Relaxed crystal structures

La2BiS5 (I4/mmm), relaxed in r2SCAN+rVV10:
{"group": "I4/mmm", "cell": {"a": 3.897, "c": 25.468}, "sites": [["La", "4e", 0, 0, 0.3333], ["Bi", "2a", 0, 0, 0], ["S", "2b", 0, 0, 0.5], ["S", "4e", 0, 0, 0.1068], ["S", "4e", 0, 0, 0.2131]]}

La2BiS5 (P21/c), relaxed in r2SCAN+rVV10:
{"group": "P2_1/c", "cell": {"a": 24.69, "b": 4.104, "c": 8.04, "beta": 89.05}, "sites": [["La", "4e", 0.0922, 0.284, 0.864], ["La", "4e", 0.2423, 0.7487, 0.1103], ["Bi", "4e", 0.4261, 0.7471, 0.8574], ["S", "4e", -0.0007, 0.1553, 0.1062], ["S", "4e", 0.1225, 0.7416, 0.1164], ["S", "4e", 0.2118, 0.2565, 0.8613], ["S", "4e", 0.3252, 0.8284, 0.8562], ["S", "4e", 0.4419, 0.2511, 0.135]]}

La2BiS5 (P-1), relaxed in r2SCAN+rVV10:
{"group": "P-1", "cell": {"a": 12.146, "b": 4.115, "c": 8.018, "alpha": 90.05, "beta": 94.05, "gamma": 92.9}, "sites": [["La", "2i", 0.0881, 0.7034, 0.2793], ["La", "2i", 0.743, 0.804, 0.2181], ["Bi", "2i", 0.4016, 0.7164, 0.329], ["S", "2i", 0.908, 0.2713, 0.3522], ["S", "2i", 0.2555, 0.2212, 0.4103], ["S", "2i", 0.5662, 0.2661, 0.3046], ["S", "2i", 0.0685, 0.1688, 0.0112], ["S", "2i", 0.2783, 0.6765, 0.0416]]}

La2BiS5 (Pbam), relaxed in r2SCAN+rVV10:
{"group": "Pbam", "cell": {"a": 7.731, "b": 11.536, "c": 4.185}, "sites": [["La", "4g", 0.0693, 0.3309, 0], ["Bi", "2b", 0, 0, 0.5], ["S", "2d", 0, 0.5, 0.5], ["S", "4g", 0.202, 0.0706, 0], ["S", "4h", 0.1552, 0.7882, 0.5]]}

La2BiS5 (P21), relaxed in r2SCAN+rVV10:
{"group": "P2_1", "cell": {"a": 7.602, "b": 11.776, "c": 8.502, "beta": 92.24}, "sites": [["La", "2a", 0.819, 0.322, -0.0066], ["La", "2a", 0.8051, 0.331, 0.5141], ["La", "2a", 0.688, 0.6627, -0.0091], ["La", "2a", 0.6711, 0.6756, 0.5096], ["Bi", "2a", 0.2776, 0.4855, 0.2401], ["Bi", "2a", 0.2145, 0.5017, 0.7565], ["S", "2a", 0.7726, 0.5046, 0.2712], ["S", "2a", 0.7868, 0.5002, 0.7488], ["S", "2a", 0.9888, 0.5447, 0.4211], ["S", "2a", 0.0611, 0.5793, 1.0166], ["S", "2a", 0.462, 0.4343, -0.0197], ["S", "2a", 0.4407, 0.424, 0.5232], ["S", "2a", 0.406, 0.7038, 0.2517], ["S", "2a", 0.4051, 0.7154, 0.7505], ["S", "2a", 0.0879, 0.2816, 0.2501], ["S", "2a", 0.1018, 0.2867, 0.7598]]}

La2BiS5 (P-1), relaxed in r2SCAN+rVV10:
{"group": "P-1", "cell": {"a": 12.216, "b": 4.111, "c": 8.965, "alpha": 89.04, "beta": 117.5, "gamma": 92.76}, "sites": [["La", "2i", 0.1779, 0.7047, 0.2662], ["La", "2i", 0.8356, 0.8044, 0.2552], ["Bi", "2i", 0.5095, 0.7262, 0.293], ["S", "2i", 0.0456, 0.2499, 0.3725], ["S", "2i", 0.3784, 0.2326, 0.3659], ["S", "2i", 0.6878, 0.2672, 0.3508], ["S", "2i", 0.0691, 0.1698, 0.0016], ["S", "2i", 0.2777, 0.6721, 0.0068]]}

La2BiS5 (P-1), relaxed in r2SCAN+rVV10:
{"group": "P-1", "cell": {"a": 60.226, "b": 4.081, "c": 8.107, "alpha": 90.01, "beta": 92.52, "gamma": 90.53}, "sites": [["La", "2i", 0.0179, 0.7108, 0.2829], ["La", "2i", 0.0863, 0.7992, 0.3069], ["La", "2i", 0.1548, 0.716, 0.3203], ["La", "2i", 0.9493, 0.7853, 0.2596], ["La", "2i", 0.8805, 0.6948, 0.2388], ["La", "2i", 0.2864, 0.7213, 0.2445], ["La", "2i", 0.4177, 0.7388, 0.2277], ["La", "2i", 0.549, 0.7567, 0.2138], ["La", "2i", 0.6804, 0.7748, 0.1997], ["La", "2i", 0.8117, 0.8089, 0.1783], ["Bi", "2i", 0.2175, 0.6945, 0.3666], ["Bi", "2i", 0.3485, 0.7293, 0.3472], ["Bi", "2i", 0.4798, 0.7471, 0.3332], ["Bi", "2i", 0.6112, 0.7651, 0.3191], ["Bi", "2i", 0.7426, 0.7871, 0.2991], ["S", "2i", 0.9828, 0.262, 0.3587], ["S", "2i", 0.0513, 0.2419, 0.3819], ["S", "2i", 0.1201, 0.2713, 0.4049], ["S", "2i", 0.9142, 0.2275, 0.3356], ["S", "2i", 0.8445, 0.2653, 0.3092], ["S", "2i", 0.0144, 0.154, 0.0067], ["S", "2i", 0.0829, 0.3588, 0.0296], ["S", "2i", 0.1498, 0.1871, 0.0558], ["S", "2i", 0.9459, 0.3401, 0.9836], ["S", "2i", 0.8784, 0.128, 0.9595], ["S", "2i", 0.2516, 0.2189, 0.351], ["S", "2i", 0.3832, 0.2342, 0.3354], ["S", "2i", 0.5146, 0.252, 0.3215], ["S", "2i", 0.6459, 0.2698, 0.3068], ["S", "2i", 0.7767, 0.2909, 0.2771], ["S", "2i", 0.1882, 0.2131, 0.4494], ["S", "2i", 0.3187, 0.2255, 0.4138], ["S", "2i", 0.45, 0.2432, 0.3992], ["S", "2i", 0.5814, 0.261, 0.3852], ["S", "2i", 0.7126, 0.2794, 0.3688], ["S", "2i", 0.1932, 0.6699, 0.0804], ["S", "2i", 0.3267, 0.7262, 0.0465], ["S", "2i", 0.4581, 0.7443, 0.0316], ["S", "2i", 0.5895, 0.7622, 0.0176], ["S", "2i", 0.7208, 0.7802, 0.0009]]}

La2BiS5 (P-1), relaxed in r2SCAN+rVV10:
{"group": "P-1", "cell": {"a": 8.06, "b": 4.074, "c": 24.281, "alpha": 89.72, "beta": 91.52, "gamma": 90.17}, "sites": [["La", "2i", 0.6151, 0.2475, 0.0906], ["La", "2i", 0.3686, 0.746, 0.2402], ["La", "2i", 0.1285, 0.2738, 0.4039], ["La", "2i", 0.6196, 0.2092, 0.4077], ["Bi", "2i", 0.1464, 0.2492, 0.0572], ["Bi", "2i", 0.8531, 0.7332, 0.2668], ["S", "2i", 0.885, 0.7477, 0.0566], ["S", "2i", 0.3732, 0.7497, 0.0358], ["S", "2i", 0.3106, 0.2465, 0.1586], ["S", "2i", 0.6677, 0.7458, 0.1706], ["S", "2i", 0.1066, 0.2472, 0.2807], ["S", "2i", 0.6192, 0.2438, 0.2873], ["S", "2i", 0.8684, 0.7356, 0.3794], ["S", "2i", 0.3682, 0.7517, 0.3713], ["S", "2i", 0.8944, 0.1549, 0.5007], ["S", "2i", 0.3924, 0.3452, 0.5005]]}

La2BiS5 (P21/m), relaxed in r2SCAN+rVV10:
{"group": "P2_1/m", "cell": {"a": 13.069, "b": 4.051, "c": 14.945, "beta": 90.02}, "sites": [["La", "2e", 0.0714, 0.25, 0.3746], ["La", "2e", 0.2512, 0.25, 0.6018], ["La", "2e", 0.2709, 0.25, 0.1172], ["La", "2e", 0.4176, 0.25, 0.8728], ["Bi", "2e", 0.5736, 0.25, 0.6149], ["Bi", "2e", 0.8858, 0.25, 0.1605], ["S", "2e", 0.0632, 0.25, 0.7013], ["S", "2e", 0.1935, 0.25, 0.9332], ["S", "2e", 0.2917, 0.25, 0.407], ["S", "2e", 0.4597, 0.25, 0.2158], ["S", "2e", 0.585, 0.25, 0.4363], ["S", "2e", 0.6111, 0.25, 0.9815], ["S", "2e", 0.7136, 0.25, 0.2468], ["S", "2e", 0.8124, 0.25, 0.7536], ["S", "2e", 0.8833, 0.25, 0.4876], ["S", "2e", 0.8895, 0.25, 0.8772]]}

La2YS5 (P21/m), no spin, relaxed in r2SCAN+rVV10:
{"group": "P2_1/m", "cell": {"a": 12.936, "b": 3.946, "c": 14.919, "beta": 90.94}, "sites": [["La", "2e", 0.0766, 0.25, 0.3797], ["La", "2e", 0.2576, 0.25, 0.604], ["La", "2e", 0.2652, 0.25, 0.1139], ["La", "2e", 0.409, 0.25, 0.8708], ["Y", "2e", 0.569, 0.25, 0.6224], ["Y", "2e", 0.8959, 0.25, 0.1636], ["S", "2e", 0.0634, 0.25, 0.7055], ["S", "2e", 0.1802, 0.25, 0.9347], ["S", "2e", 0.2944, 0.25, 0.4083], ["S", "2e", 0.454, 0.25, 0.2247], ["S", "2e", 0.5779, 0.25, 0.433], ["S", "2e", 0.6104, 0.25, 0.979], ["S", "2e", 0.7125, 0.25, 0.2421], ["S", "2e", 0.8158, 0.25, 0.755], ["S", "2e", 0.8841, 0.25, 0.4825], ["S", "2e", 0.9061, 0.25, 0.8749]]}

La2YS5 (P-1), no spin, relaxed in r2SCAN+rVV10:
{"group": "P-1", "cell": {"a": 59.945, "b": 4.041, "c": 8.032, "alpha": 90.06, "beta": 93.48, "gamma": 90.48}, "sites": [["La", "2i", 0.0182, 0.7092, 0.2857], ["La", "2i", 0.0875, 0.8004, 0.3192], ["La", "2i", 0.1569, 0.7128, 0.3424], ["La", "2i", 0.9487, 0.787, 0.2531], ["La", "2i", 0.8792, 0.6938, 0.2228], ["La", "2i", 0.2879, 0.7231, 0.2734], ["La", "2i", 0.4182, 0.7396, 0.2443], ["La", "2i", 0.5486, 0.7563, 0.2152], ["La", "2i", 0.679, 0.7729, 0.1863], ["La", "2i", 0.8096, 0.8039, 0.1603], ["Y", "2i", 0.2198, 0.7159, 0.3892], ["Y", "2i", 0.3502, 0.7307, 0.3608], ["Y", "2i", 0.4805, 0.7473, 0.3317], ["Y", "2i", 0.6109, 0.7639, 0.3027], ["Y", "2i", 0.7413, 0.7805, 0.273], ["S", "2i", 0.9826, 0.2629, 0.3557], ["S", "2i", 0.052, 0.2408, 0.3882], ["S", "2i", 0.1216, 0.2719, 0.4205], ["S", "2i", 0.9131, 0.227, 0.3232], ["S", "2i", 0.8428, 0.2665, 0.2885], ["S", "2i", 0.0145, 0.1538, 0.0082], ["S", "2i", 0.084, 0.3585, 0.0403], ["S", "2i", 0.152, 0.183, 0.0746], ["S", "2i", 0.9451, 0.3404, 0.9756], ["S", "2i", 0.8766, 0.1294, 0.9428], ["S", "2i", 0.2513, 0.2187, 0.3789], ["S", "2i", 0.3818, 0.2347, 0.3499], ["S", "2i", 0.5122, 0.2513, 0.3209], ["S", "2i", 0.6425, 0.2679, 0.2919], ["S", "2i", 0.7728, 0.2851, 0.2604], ["S", "2i", 0.1908, 0.2139, 0.4652], ["S", "2i", 0.3208, 0.2272, 0.426], ["S", "2i", 0.4511, 0.2438, 0.397], ["S", "2i", 0.5815, 0.2604, 0.368], ["S", "2i", 0.7119, 0.2771, 0.339], ["S", "2i", 0.197, 0.6772, 0.0993], ["S", "2i", 0.3288, 0.7283, 0.0648], ["S", "2i", 0.4592, 0.7449, 0.0358], ["S", "2i", 0.5895, 0.7615, 0.0067], ["S", "2i", 0.7198, 0.7782, -0.0227]]}
